Relaxed structures from a DFT study of these cases:
- bulk polar (Pca21) Hf0.5Zr0.5O2; ordered alloy, stress-free
- bulk hcp Ru; stress-free
- a shorted capacitor of polar (Pca21) Hf0.5Zr0.5O2 (111) between Ru(0001) electrodes; 6 cation planes thick, ordered alloy, hcp Ru strained to fit the film, abrupt single-domain model

They can include metastable forms, forms that only their symmetry keeps from distorting, and reference structures, such as a clean host or a free molecule. Many lattices were held, and may come from another functional. Learned potentials proposed many of the starting structures, and made any amorphous part.

A periodic stack of film and electrode (12 Hf, 2 N, 46 O, 42 Ru and 12 Zr atoms), relaxed in r2SCAN+rVV10 with its third lattice vector free:
114
Lattice="-3.4862 6.227 0 -7.2698 0 0 -1.8851 -0.3921 30.708" pbc="T T T"
Hf -8.946 3.241 0.145
O -3.524 2.019 0.492
O -9.028 5.42 0.909
O -6.93 2.955 0.958
O -0.637 0.418 1.702
O -4.592 3.786 1.927
O -3.32 0.025 2.063
O -9.129 3.232 2.249
Hf -3.553 2.068 2.726
O -5.469 1.194 2.784
Zr -7.276 2.122 2.867
Zr -8.665 5.304 2.966
Hf -5.163 5.373 3.06
O -6.94 4.139 3.498
O -1.752 1.245 3.8
O -3.214 5.135 3.874
O -4.092 2.56 4.629
O -8.075 5.869 4.958
O -6.826 2.15 5.066
O -5.347 5.358 5.2
O -8.958 3.325 5.688
Hf -7.011 4.174 5.714
Zr -3.497 4.246 5.811
Zr -1.402 1.196 5.897
Hf -5.154 1.281 6.003
O -6.944 0.033 6.444
O -3.21 1.043 6.829
O -5.217 3.368 6.752
O -7.569 4.665 7.606
O -8.082 1.764 7.899
O -3.035 4.269 8.01
O -5.347 1.252 8.14
O -5.172 5.444 8.631
Hf -7.013 0.07 8.654
Zr -3.495 0.141 8.767
Zr -4.885 3.319 8.854
Hf -8.64 3.399 8.957
O -3.165 2.153 9.403
O -8.709 5.494 9.71
O -6.692 3.153 9.783
O -7.583 0.564 10.553
O -4.298 3.887 10.841
O -3.026 0.152 10.953
O -8.827 3.368 11.089
O -5.169 1.334 11.598
Hf -3.23 2.185 11.603
Zr -6.996 2.249 11.705
Zr -8.361 5.437 11.808
Hf -4.842 5.512 11.915
O -6.634 4.257 12.374
O -8.749 1.404 12.68
O -10.158 5.274 12.706
O -3.831 2.732 13.49
O -7.678 6.032 13.787
O -6.554 2.263 13.875
O -5.028 5.486 14.051
Hf -6.704 4.304 14.566
O -8.613 3.546 14.726
Zr -10.543 4.332 14.714
Zr -8.272 1.301 14.77
Hf -4.861 1.392 14.808
O -6.576 0.08 15.186
N -5.112 3.481 15.91
N -2.968 1.556 15.972
Ru -4.072 0.436 17.306
Ru -6.185 2.305 17.292
Ru -3.549 3.121 17.256
Ru -8.188 4.058 17.289
Ru -5.555 4.919 17.325
Ru -10.189 5.908 17.293
Ru -8.788 1.377 17.39
Ru -8.283 -0.12 19.38
Ru -5.66 0.784 19.364
Ru -7.714 2.557 19.395
Ru -5.104 3.436 19.435
Ru -9.751 4.313 19.355
Ru -7.145 5.197 19.377
Ru -3.077 1.651 19.477
Ru -4.135 0.458 21.51
Ru -8.765 1.362 21.479
Ru -6.169 2.253 21.501
Ru -3.541 3.163 21.487
Ru -8.204 4.044 21.516
Ru -5.581 4.925 21.509
Ru -10.223 5.815 21.477
Ru -8.301 -0.139 23.611
Ru -5.678 0.752 23.61
Ru -3.076 1.653 23.642
Ru -7.727 2.531 23.609
Ru -5.089 3.436 23.644
Ru -9.758 4.303 23.633
Ru -7.124 5.212 23.64
Ru -8.789 1.356 25.713
Ru -6.169 2.244 25.703
Ru -8.173 4.014 25.749
Ru -10.217 5.811 25.716
Ru -4.135 0.458 25.768
Ru -3.567 3.118 25.759
Ru -5.575 4.916 25.796
Ru -5.666 0.73 27.736
Ru -7.688 2.526 27.71
Ru -9.726 4.288 27.719
Ru -8.207 -0.046 27.758
Ru -3.057 1.586 27.787
Ru -5.149 3.414 27.835
Ru -7.192 5.179 27.851
O -9.694 4.062 29.689
O -2.973 1.234 29.842
O -7.536 0.698 29.866
O -5.173 3.803 29.942
O -7.344 4.956 30.234
Zr -7.076 2.805 30.579
Zr -9.221 5.835 30.599
Hf -5.415 5.808 30.551

A periodic stack of film and electrode (12 Hf, 2 N, 46 O, 42 Ru and 12 Zr atoms), relaxed in r2SCAN+rVV10 with its third lattice vector free:
114
Lattice="-3.4862 6.227 0 -7.2698 0 0 2.5358 -1.2777 30.7302" pbc="T T T"
Zr -5.213 3.148 0.034
Hf -8.958 3.182 0.055
O -3.423 1.962 0.506
O -9.027 5.256 0.831
O -7.074 2.916 0.891
O -0.657 0.372 1.72
O -4.659 3.653 2.004
O -3.404 -0.013 2.147
O -1.912 3.174 2.241
O -5.535 1.136 2.716
Hf -3.57 2.001 2.789
Zr -7.343 2.073 2.891
Zr -8.736 5.238 2.977
Hf -5.22 5.317 3.071
O -6.998 4.079 3.485
O -1.785 1.177 3.815
O -3.279 5.059 3.873
O -4.146 2.47 4.658
O -8.147 5.802 4.945
O -6.877 2.084 5.057
O -5.41 5.286 5.194
O -1.75 3.256 5.673
Hf -7.077 4.108 5.727
Zr -3.564 4.177 5.838
Zr -1.464 1.131 5.933
Hf -5.221 1.206 6.034
O 0.266 -0.036 6.445
O -3.276 0.964 6.832
O -5.29 3.294 6.756
O -7.646 4.6 7.604
O -0.856 1.712 7.89
O -3.097 4.192 7.999
O -5.41 1.177 8.159
O -5.238 5.385 8.586
Hf 0.188 -0.006 8.679
Zr -3.569 0.06 8.794
Zr -4.951 3.258 8.873
Hf -1.437 3.332 8.98
O -3.213 2.078 9.394
O -8.79 5.408 9.719
O -6.759 3.104 9.791
O -0.405 0.509 10.546
O -4.312 3.876 10.786
O -3.097 0.05 10.946
O -1.613 3.306 11.116
O -5.239 1.261 11.536
Hf -3.297 2.113 11.59
Zr -7.064 2.165 11.725
Zr -8.42 5.355 11.838
Hf -4.907 5.435 11.961
O -6.647 4.184 12.386
O -1.562 1.302 12.666
O -2.961 5.311 12.76
O -3.989 2.777 13.343
O -4.221 -0.222 13.752
O -6.643 2.144 13.868
O -5.078 5.466 14.144
O -1.406 3.502 14.364
Hf -6.781 4.234 14.57
Zr -3.283 4.227 14.702
Hf -4.944 1.335 14.791
Zr -1.119 1.271 14.766
O 0.686 0.083 15.351
O -3.018 1.686 15.433
O -5.097 3.351 15.491
Ru -5.955 0.381 17.402
Ru -1.206 -0.421 17.541
Ru -3.166 1.36 17.463
Ru -0.624 2.297 17.508
Ru -5.277 3.198 17.516
Ru -7.347 4.897 17.487
Ru -2.602 4.035 17.567
Ru -2.763 -0.146 19.533
Ru -0.132 0.763 19.542
Ru -4.799 1.629 19.502
Ru -2.162 2.516 19.556
Ru -6.838 3.438 19.563
Ru -4.193 4.307 19.564
Ru -8.852 5.204 19.569
Ru -5.851 0.468 21.636
Ru -3.252 1.346 21.642
Ru -5.269 3.115 21.637
Ru -1.201 -0.429 21.652
Ru -0.618 2.238 21.657
Ru -2.646 4.013 21.67
Ru -7.307 4.908 21.662
Ru -2.748 -0.138 23.766
Ru -0.142 0.733 23.773
Ru -4.776 1.634 23.794
Ru -2.165 2.507 23.795
Ru -6.83 3.413 23.78
Ru -4.222 4.293 23.768
Ru -1.583 5.189 23.794
Ru -5.85 0.476 25.836
Ru -1.209 -0.442 25.909
Ru -0.614 2.219 25.891
Ru -5.269 3.118 25.882
Ru -2.656 4.01 25.871
Ru -7.288 4.919 25.895
Ru -3.242 1.371 25.955
Ru 1.878 -1.01 27.868
Ru -4.204 4.269 27.924
Ru -2.755 -0.101 27.989
Ru -0.109 0.677 27.962
Ru -2.062 2.565 27.951
Ru -6.88 3.439 27.961
Ru -4.791 1.617 28.073
N -5.333 3.192 29.255
N 1.402 0.308 29.396
O -0.888 2.919 29.948
O -3.086 -0.143 30.134
Hf -1.038 4.883 30.582
O -3.02 3.983 30.682
Zr -4.825 4.924 30.722
